Relaxed structures from a DFT study of antisite disorder in Al3Ni (Pnma); long-range order parameter 0.00, where 1 is ordered and 0 random

They can include metastable forms, forms that only their symmetry keeps from distorting, and reference structures, such as a clean host or a free molecule. Many lattices were held, and may come from another functional. Learned potentials proposed many of the starting structures, and made any amorphous part.

A periodic cell (144 Al and 48 Ni atoms), relaxed in PBEsol with the lattice free:
192
Lattice="12.3593 -0.2259 0.4841 -0.5208 0.4043 -14.4164 -0.2414 15.8882 -0.4182" pbc="T T T"
Al 0.913 5.88 -14.19
Al 4.608 14.891 -14.2
Al 1.629 14.496 -13.863
Al 10.789 9.791 -13.723
Al 3.142 12.144 -13.688
Ni 7.376 2.148 -13.594
Al 2.347 3.24 -13.562
Al 3.214 8.827 -13.639
Al 10.653 6.286 -13.465
Al 9.814 12.504 -13.537
Al 9.144 3.954 -13.366
Ni 8.959 8.219 -13.383
Al 5.604 6.347 -13.272
Al 11.072 15.211 -13.342
Ni 2.951 0.727 -13.213
Al 0.438 8.388 -13.213
Al 0.272 12.246 -13.176
Al 5.146 2.949 -13.04
Al 7.782 14.281 -12.907
Ni 9.151 0.533 -12.74
Ni 0.325 4.195 -12.584
Al 6.841 11.816 -12.628
Ni 6.941 4.53 -12.455
Al 10.959 2.112 -12.353
Al 6.691 8.702 -12.399
Al 2.762 5.89 -12.344
Ni 1.916 10.419 -12.339
Al 6.318 0.555 -12.139
Al 1.006 1.566 -11.885
Al 4.523 10.559 -11.887
Al 4.83 13.445 -11.92
Al 8.393 6.366 -11.828
Al 8.828 10.264 -11.826
Ni 9.819 14.103 -11.651
Ni 2.051 12.956 -11.502
Al -0.008 14.442 -11.518
Al 2.737 15.3 -11.491
Al 8.135 2.552 -11.35
Al -0.064 6.361 -11.421
Al 4.368 7.884 -11.387
Al 10.405 8.044 -11.362
Al 3.644 1.912 -11.218
Al -0.271 10.274 -11.25
Al 10.364 4.263 -10.99
Al 4.963 4.53 -10.938
Al 1.813 8.364 -10.934
Al 8.412 16.015 -10.852
Ni 11.177 0.36 -10.707
Al 1.739 4.105 -10.655
Ni 6.247 6.619 -10.744
Al 10.396 12.085 -10.575
Ni -0.365 2.949 -10.388
Ni 8.177 8.377 -10.333
Al 7.902 13.221 -10.331
Ni 3.427 6.152 -10.051
Al 5.748 15.522 -10.051
Al 2.692 10.907 -10.026
Al 7.614 4.743 -9.9
Ni 9.794 6.225 -9.806
Al 6.003 9.258 -9.781
Al 5.686 11.917 -9.671
Al 0.53 12.442 -9.591
Al 3.642 13.68 -9.519
Al 0.397 0.772 -9.39
Al 5.391 2.301 -9.42
Ni 1.455 14.599 -9.449
Al 10.168 14.716 -9.367
Ni 2.36 2.221 -9.245
Ni 7.728 1.923 -9.084
Al 8.561 10.529 -9.125
Al 1.305 6.613 -9.024
Ni 3.831 0.308 -8.871
Al 10.281 1.564 -8.689
Ni 9.449 3.777 -8.695
Al 3.608 8.349 -8.74
Al 0.435 9.406 -8.711
Al 11.544 4.923 -8.617
Al 10.076 8.311 -8.647
Ni 11.057 10.768 -8.587
Al 3.194 4.295 -8.482
Al 5.404 6.014 -8.539
Al 7.64 15.102 -8.27
Al 7.326 7.9 -7.951
Al 0.683 3.223 -7.911
Al -0.449 14.634 -7.922
Al 9.755 12.71 -7.75
Al 6.713 3.672 -7.56
Al 9.001 5.753 -7.498
Ni 3.178 6.35 -7.43
Ni 6.064 1.092 -7.331
Al 2.564 10.573 -7.318
Al 4.61 12.34 -7.258
Al 1.863 0.477 -7.236
Al 7.281 11.885 -7.214
Al 1.983 13.498 -7.215
Al 3.866 2.173 -7.149
Al 5.319 9.772 -7.091
Al 4.207 15.315 -7.068
Ni 0.611 5.525 -6.994
Al -0.266 11.901 -6.978
Al 8.464 1.989 -6.833
Al 1.693 8.107 -6.829
Ni 11.809 1.047 -6.692
Al 9.998 10.004 -6.597
Ni 6.782 5.86 -6.546
Al 11.382 7.139 -6.529
Al 9.65 15.747 -6.511
Al 10.589 3.827 -6.363
Ni 9.025 7.862 -6.307
Al 4.575 4.706 -6.155
Ni 8.24 13.864 -6.142
Al 4.873 7.327 -6.04
Ni 2.295 3.788 -5.931
Al 6.931 15.844 -5.898
Ni 3.694 13.566 -5.519
Ni 2.071 15.336 -5.513
Ni 1.644 11.711 -5.431
Al -0.03 2.81 -5.312
Ni 5.969 11.233 -5.281
Al -0.035 0.151 -5.161
Al 8.016 4.183 -5.133
Ni 9.735 5.864 -5.136
Al 2.255 6.118 -5.138
Al 7.808 9.643 -5.145
Al -0.113 10.038 -5.147
Al 10.393 13.28 -5.12
Al 5.628 2.006 -5.042
Ni 0.383 7.707 -5.005
Al 6.003 13.592 -4.972
Al 0.533 13.626 -4.699
Al 2.68 1.731 -4.644
Al 7.493 7.01 -4.556
Al 2.389 9.228 -4.454
Ni 10.041 10.752 -4.353
Al 8.127 12.177 -4.406
Al 3.776 11.596 -4.295
Al 8.82 1.761 -4.2
Ni 5.976 5.13 -4.223
Al 11.888 5.317 -4.213
Al 5.172 9.194 -4.195
Al 10.241 8.074 -4.099
Al 4.194 15.419 -4.124
Ni 10.218 3.646 -3.912
Al 8.724 15.029 -3.879
Al 3.987 3.913 -3.67
Al 1.373 4.095 -3.418
Al 4.197 6.61 -3.425
Al 1.104 15.888 -3.307
Ni 6.855 0.648 -3.213
Ni 2.455 13.772 -3.243
Al 1.113 11.411 -3.054
Ni 11.102 14.681 -3.148
Al 6.711 3.152 -2.908
Ni 4.599 1.724 -2.774
Al 9.244 5.647 -2.827
Al 0.323 8.524 -2.783
Al 6.173 11.45 -2.767
Al 11.076 1.266 -2.597
Al 7.616 8.758 -2.474
Ni 8.497 10.987 -2.349
Al 6.504 14.419 -2.336
Al 10.35 12.584 -2.242
Al 10.712 10.04 -2.117
Al 0.026 5.944 -2.001
Al 6.544 5.935 -1.997
Al 2.422 2.284 -1.897
Al 3.695 10.39 -1.881
Al 4.22 13.043 -1.834
Al 0.33 13.833 -1.711
Al 3.333 15.647 -1.633
Al 8.491 1.259 -1.464
Al 10.384 3.68 -1.517
Al 2.349 7.533 -1.501
Al 5.06 8.174 -1.55
Al 10.31 7.552 -1.244
Al 9.858 15.08 -1.052
Al 4.686 3.367 -1.013
Ni 2.123 12.214 -1.035
Al 5.978 0.942 -0.796
Al 7.932 12.68 -0.784
Al 0.233 3.191 -0.56
Al 4.014 5.797 -0.464
Ni 12.086 11.31 -0.536
Al 7.32 3.651 -0.435
Al 1.542 9.935 -0.435
Ni 7.065 7.839 -0.326
Ni 7.475 15.204 -0.3
Al 1.296 0.644 -0.15
Ni 10.515 1.667 -0.239
Al 8.654 9.81 -0.175
Al 5.973 10.227 -0.167
Al 8.561 5.901 -0.137

A periodic cell (144 Al and 48 Ni atoms), relaxed in PBEsol with the lattice free:
192
Lattice="-6.8387 7.4603 -9.2333 6.3604 -7.63 -9.0317 -13.6111 -7.9166 -0.3942" pbc="T T T"
Al -9.23 -4.655 -17.973
Al -12.974 -7.993 -17.329
Ni -6.001 -2.47 -16.7
Al -3.757 -2.073 -16.667
Al -4.935 -4.898 -16.491
Al -1.953 -0.13 -16.289
Al -10.584 -3.45 -16.102
Al -10.297 -6.64 -15.96
Al -7.624 -5.791 -16.007
Al -7.917 -3.323 -15.546
Al -2.649 -4.45 -15.164
Al -14.033 -5.6 -15.02
Al -5.475 -7.134 -14.918
Ni -11.744 -5.138 -14.757
Ni -7.188 -1.253 -14.757
Ni -16.17 -4.918 -14.708
Al 0.486 -1.804 -14.656
Al -10.16 -9.117 -14.56
Al -2.281 -1.822 -14.49
Al -5.227 -2.953 -14.347
Ni -4.829 1.768 -14.166
Al -12.217 -7.371 -14.091
Ni -9.575 -2.103 -14.133
Ni -4.567 -5.235 -13.888
Al -11.787 -2.882 -13.863
Al -6.664 -9.404 -13.689
Ni -7.143 -5.016 -13.744
Al -9.628 -4.638 -13.704
Al -2.647 0.66 -13.678
Al -8.264 -7.09 -13.539
Al -2.99 -7.047 -13.417
Ni 1.472 -3.656 -13.43
Ni -14.131 -3.485 -13.421
Al -5.77 -0.209 -13.205
Al -0.92 -4.652 -13.098
Al -4.492 3.914 -13.12
Ni -3.086 -3.374 -13.036
Al -8.427 -0.102 -12.865
Al -9.774 -11.474 -12.849
Al -7.48 -2.743 -12.825
Al -15.504 -5.281 -12.5
Al -11.839 -9.586 -12.425
Al -6.631 2.374 -12.446
Al -12.603 -4.998 -12.276
Al -1.011 -1.794 -12.268
Al -5.775 -6.658 -12.234
Al -9.335 -8.893 -12.054
Al -3.676 -1.284 -12.055
Al -4.249 -9.428 -11.97
Al -17.319 -1.87 -12.019
Al 0.551 -6.822 -11.901
Al -10.025 -2.398 -11.799
Al -13.34 -7.511 -11.601
Al -12.896 -2.315 -11.621
Al -4.291 1.439 -11.559
Al -10.411 -6.47 -11.537
Al -8.12 -4.989 -11.477
Al -3.734 -5.038 -11.515
Al -6.177 4.968 -11.266
Al -1.384 -8.544 -11.16
Al -15.138 -0.232 -11.235
Al -6.944 -9.635 -11.115
Al 0.744 -4.063 -11.129
Ni -2.141 0.392 -11.126
Ni -3.458 -7.414 -10.958
Al -15.289 -3.114 -10.999
Al -12.267 0.235 -11.002
Ni -1.77 -3.67 -10.94
Al -8.887 2.689 -10.868
Ni -3.906 3.715 -10.726
Al -4.335 -11.878 -10.611
Al -9.487 -0.066 -10.525
Al -6.658 0.262 -10.463
Al -1.433 -5.946 -10.358
Al -7.306 -12.174 -10.179
Ni -11.152 -8.499 -10.216
Al -4.651 -2.811 -10.169
Ni 0.246 -1.865 -10.202
Al -8.081 -7.296 -10.088
Ni -12.273 -6.014 -10.055
Al -7.572 -2.713 -10.074
Al -14.761 -5.755 -9.935
Ni -11.337 -1.689 -9.901
Ni -4.302 -0.343 -9.857
Al -11.194 4.16 -9.869
Al -9.256 -10.029 -9.763
Al 5.648 -6.94 -9.763
Al -5.913 -5.151 -9.827
Al 3.701 -4.874 -9.79
Al -10.838 -4.095 -9.812
Ni -10.834 1.812 -9.752
Al -5.5 -7.814 -9.694
Al -2.073 -1.668 -9.682
Al -17.314 0.735 -9.711
Ni -0.467 -10.271 -9.649
Al -13.194 2.337 -9.642
Al 1.251 -8.463 -9.482
Ni -13.401 -3.751 -9.479
Al -6.533 2.973 -9.501
Al -3.124 -9.574 -9.44
Al -18.355 -2.831 -9.319
Al -13.803 -1.421 -9.34
Al 1.208 -5.79 -9.154
Al -5.695 -10.269 -8.861
Al -13.336 -7.963 -8.913
Ni -16.116 -3.893 -8.856
Al -3.971 2.093 -8.889
Ni -0.347 -3.931 -8.846
Al 1.896 -3.005 -8.753
Ni -8.046 -0.802 -8.791
Ni -15.055 0.57 -8.801
Ni 3.153 -7.174 -8.679
Al -10.386 -6.658 -8.741
Al -2.8 -4.134 -8.679
Al -3.334 -6.865 -8.578
Ni -9.087 3.593 -8.644
Al -8.265 -5.025 -8.524
Ni -2.36 0.321 -8.522
Al -16.355 -1.497 -8.251
Al -5.873 -1.239 -8.289
Ni -12.468 0.384 -8.272
Ni -7.983 -13.466 -8.233
Al -1.003 -8.525 -8.072
Al -8.376 1.407 -8.097
Al -10.276 -0.487 -8.015
Ni -5.973 1.103 -8.043
Al -5.656 -12.717 -7.919
Ni -3.684 -2.046 -7.89
Al -11.975 -2.522 -7.8
Al -7.291 4.999 -7.757
Al -7.7 -8.663 -7.675
Al -12.728 -5.418 -7.712
Al -10.639 -8.97 -7.627
Al -1.08 -5.828 -7.605
Al -5.426 -3.776 -7.575
Al -8.507 -11.242 -7.498
Al -8.035 -2.683 -7.246
Al -14.46 -3.347 -7.131
Al 3.224 -5.378 -7.048
Al -4.94 -8.46 -6.927
Al -10.304 -4.548 -6.907
Ni 0.624 -1.935 -6.942
Al -1.595 -1.202 -6.903
Al -1.971 1.908 -6.921
Al -6.45 -6.296 -6.844
Al -14.187 -0.708 -6.829
Ni -10.889 -11.061 -6.686
Al 1.334 -7.383 -6.742
Al -17.121 -3.817 -6.713
Al -4.092 0.118 -6.706
Ni -6.299 -10.526 -6.6
Ni -1.668 -3.623 -6.465
Al -5.993 2.992 -6.493
Al 0.667 -4.289 -6.433
Ni -8.534 -0.565 -6.344
Al -12.785 -7.806 -6.214
Al -3.797 -5.355 -6.223
Al -2.433 -7.579 -6.123
Ni -8.12 -4.832 -6.016
Ni -5.879 -1.867 -5.972
Al -9.429 -7.019 -5.94
Ni -12.287 -3.725 -5.835
Al -10.457 -1.915 -5.618
Al -3.638 -2.53 -5.523
Al -6.585 0.509 -5.501
Ni -0.486 -6.157 -5.321
Al -14.136 -5.35 -5.31
Al -9.329 -9.836 -5.193
Ni -11.622 -6 -5.174
Al -6.033 -4.089 -4.954
Al -6.989 -8.582 -4.915
Al -0.3 -2.258 -4.62
Al -7.922 -2.067 -4.58
Al -1.856 0.087 -4.542
Al -3.77 1.917 -4.513
Al -4.456 -7.506 -4.315
Al -2.126 -4.621 -4.32
Al -9.831 -4.291 -4.303
Ni -4.316 -0.446 -4.248
Al -7.497 -6.047 -3.922
Al -12.969 -7.236 -3.578
Al -12.55 -4.323 -3.509
Ni -15.057 -5.925 -3.17
Al -10.474 -6.675 -3.146
Al -4.481 -5.022 -2.963
Al -2.864 -2.252 -3.047
Al -5.579 -2.203 -3.014
Ni -0.971 -0.87 -2.539
Al -7.981 -3.765 -2.355
Al -3.179 0.378 -2.136
Ni -12.14 -8.225 -1.52
Al -1.984 -1.755 -0.626

A periodic cell (144 Al and 48 Ni atoms), relaxed in PBEsol with the lattice free:
192
Lattice="-6.17 0.027 9.692 0.3031 14.7251 0.2535 -13.2946 -0.4331 -10.3547" pbc="T T T"
Al -12.966 13.479 -9.894
Al -13.169 10.827 -9.355
Al -12.671 4.888 -9.085
Ni -11.287 14.32 -8.451
Al -12.394 2.035 -8.333
Al -14.517 6.383 -7.856
Al -11.814 7.271 -7.839
Al -13.812 -0.12 -7.649
Ni -11.688 9.803 -7.473
Al -13.97 8.998 -7.402
Al -14.619 12.158 -7.36
Al -9.561 11.019 -7.347
Al -11.874 12.353 -7.175
Al -14.081 3.836 -7.069
Al -9.618 8.489 -6.904
Al -11.282 0.129 -6.426
Ni -13.208 1.619 -6.054
Al -10.956 2.864 -6.084
Al -15.593 1.931 -5.752
Al -8.806 0.791 -5.732
Al -12.82 5.777 -5.657
Ni -10.62 6.655 -5.58
Al -8.977 12.783 -5.496
Al -15.813 5.524 -5.378
Al -13.294 10.886 -5.352
Ni -10.808 10.979 -5.304
Al -11.666 8.733 -5.107
Al -9.154 4.775 -4.838
Al -8.306 7.357 -4.835
Al -14.417 8.084 -4.825
Al -14.357 14.063 -4.799
Al -13.488 3.427 -4.587
Al -11.786 13.063 -4.397
Al -6.395 9.197 -4.175
Al -8.97 10.077 -4.117
Al -5.885 5.981 -4.006
Al -16.95 0.618 -3.807
Al -12.115 0.95 -3.826
Al -7.056 1.286 -3.724
Ni -14.517 1.433 -3.677
Ni -12.595 7.088 -3.659
Al -15.39 10.473 -3.652
Al -9.701 2.347 -3.635
Al -6.948 11.943 -3.59
Ni -15.662 3.699 -3.505
Al -11.756 4.74 -3.233
Ni -17.065 5.913 -3.132
Al -10.232 6.95 -3.086
Ni -13.568 11.914 -3.12
Ni -16.061 12.827 -3.133
Al -4.915 3.525 -2.956
Al -11.388 10.879 -2.989
Al -5.076 13.818 -3.048
Al -14.536 5.738 -2.935
Al -9.378 12.915 -2.894
Al -7.456 3.841 -2.737
Ni -9.594 4.582 -2.453
Al -3.438 5.814 -2.546
Ni -8.348 8.432 -2.422
Ni -3.336 12.353 -2.423
Ni -4.889 9.953 -2.276
Al -13.344 8.964 -2.243
Al -14.084 14.038 -2.188
Al -13.655 3.151 -2.082
Al -15.893 8.08 -2.125
Al -3.877 1.315 -2.049
Al -17.81 11.608 -2.022
Ni -11.622 13.516 -1.985
Al -17.292 3.607 -1.66
Ni -5.742 5.369 -1.685
Al -9.99 0.308 -1.596
Al -5.939 7.821 -1.618
Al -15.58 1.583 -1.515
Al -8.117 6.198 -1.468
Al -8.015 10.741 -1.488
Ni -5.779 12.022 -1.354
Al -7.219 13.913 -1.402
Al -12.457 6.556 -1.332
Ni -3.197 8.134 -1.301
Al -10.604 2.845 -1.207
Al -10.505 8.938 -1.152
Al -12.619 0.847 -1.054
Al -15.043 11.57 -1.141
Al -6.975 1.836 -1.008
Al -16.542 13.897 -0.98
Ni -17.908 1.322 -0.905
Ni -12.453 10.678 -0.896
Al -16.833 6.065 -0.557
Al -10.336 11.974 -0.562
Al -4.199 13.748 -0.48
Ni -8.243 3.93 -0.368
Ni -12.495 4.276 -0.442
Al -4.788 3.589 -0.315
Al -1.227 9.357 -0.293
Al -3.595 11.144 -0.284
Ni -2.615 2.496 -0.237
Al -0.364 3.229 -0.162
Al -1.497 6.675 -0.217
Al -10.356 5.223 -0.141
Ni -4.876 1.241 0.043
Al -4.179 6.311 -0.047
Al -5.895 9.875 0.042
Al -14.944 4.4 0.078
Al -16.826 9.383 0.051
Al -12.875 12.772 0.153
Ni -13.992 2.284 0.285
Al -14.757 7.526 0.251
Ni -12.478 8.287 0.259
Al -8.048 8.287 0.34
Ni -17.076 11.807 0.335
Ni -1.91 12.874 0.602
Ni -10.933 14.073 0.559
Al -6.544 5.376 0.681
Al -2.615 0.39 0.84
Al -13.996 10.03 0.821
Al -9.021 1.903 0.877
Al -8.611 13.738 0.923
Al -16.051 1.402 1.099
Al -2.553 4.49 1.14
Al -6.299 12.326 1.053
Al -12.844 5.889 1.242
Ni -8.741 6.155 1.209
Ni -5.647 7.731 1.185
Al -8.678 10.878 1.227
Al -6.623 0.338 1.284
Ni -6.569 2.808 1.271
Al -3.347 8.631 1.271
Al -11.377 10.195 1.253
Al -11.852 2.812 1.355
Al -15.256 13.384 1.381
Al -13.324 0.245 1.456
Al -10.536 7.632 1.525
Ni -2.17 10.685 1.593
Ni -4.71 10.671 1.954
Al -4.132 2.181 2.099
Al -3.829 12.942 2.142
Ni -1.668 2.373 2.185
Al -8.353 4.126 2.241
Al -10.618 0.322 2.445
Al -15.408 5.828 2.357
Ni -7.074 9.595 2.399
Al -10.601 12.386 2.543
Al -14.403 3.231 2.584
Al -4.181 6.304 2.696
Al -13.057 8.213 2.694
Al -10.795 5.207 2.825
Al -7.058 6.923 2.902
Ni -10.18 2.625 3.007
Al -5.725 4.026 3.183
Ni -2.929 0.147 3.273
Ni -12.703 1.433 3.426
Ni -3.31 4.196 3.428
Al -5.094 8.741 3.442
Al -9.721 9.448 3.363
Al -12.999 11.105 3.364
Al -7.746 1.807 3.476
Al -7.62 13.77 3.53
Ni -13.186 5.664 3.615
Al -5.389 0.109 3.682
Ni -2.723 8.151 3.708
Al -3.071 10.597 3.857
Al -5.819 11.425 3.924
Ni -11.218 7.509 4.02
Al -12.344 13.732 4.198
Al -12.294 3.544 4.335
Al -9.101 6.537 4.38
Ni -4.618 2.203 4.468
Ni -9.827 13.479 4.62
Al -7.473 9.229 4.764
Al -10.648 1.227 4.939
Al -9.393 3.804 4.86
Al -3.244 13.073 4.914
Al -7.155 4.963 5.251
Al -10.604 11.228 5.289
Al -5.425 6.892 5.428
Al -8.007 11.96 5.367
Al -4.505 4.214 5.739
Al -6.361 1.686 5.913
Al -3.785 8.844 5.877
Ni -4.271 11.241 5.945
Al -10.121 8.345 5.969
Al -5.677 13.259 5.988
Al -8.296 14.519 6.247
Al -7.582 7.586 6.844
Al -6.041 10.182 7.033
Al -8.658 10.156 7.153
Al -8.165 3.511 7.329
Al -6.109 5.417 7.767
Ni -5.128 14.539 7.888
Al -7.247 12.69 8.113
Al -7.35 1.013 8.233
Al -5.266 7.983 8.399
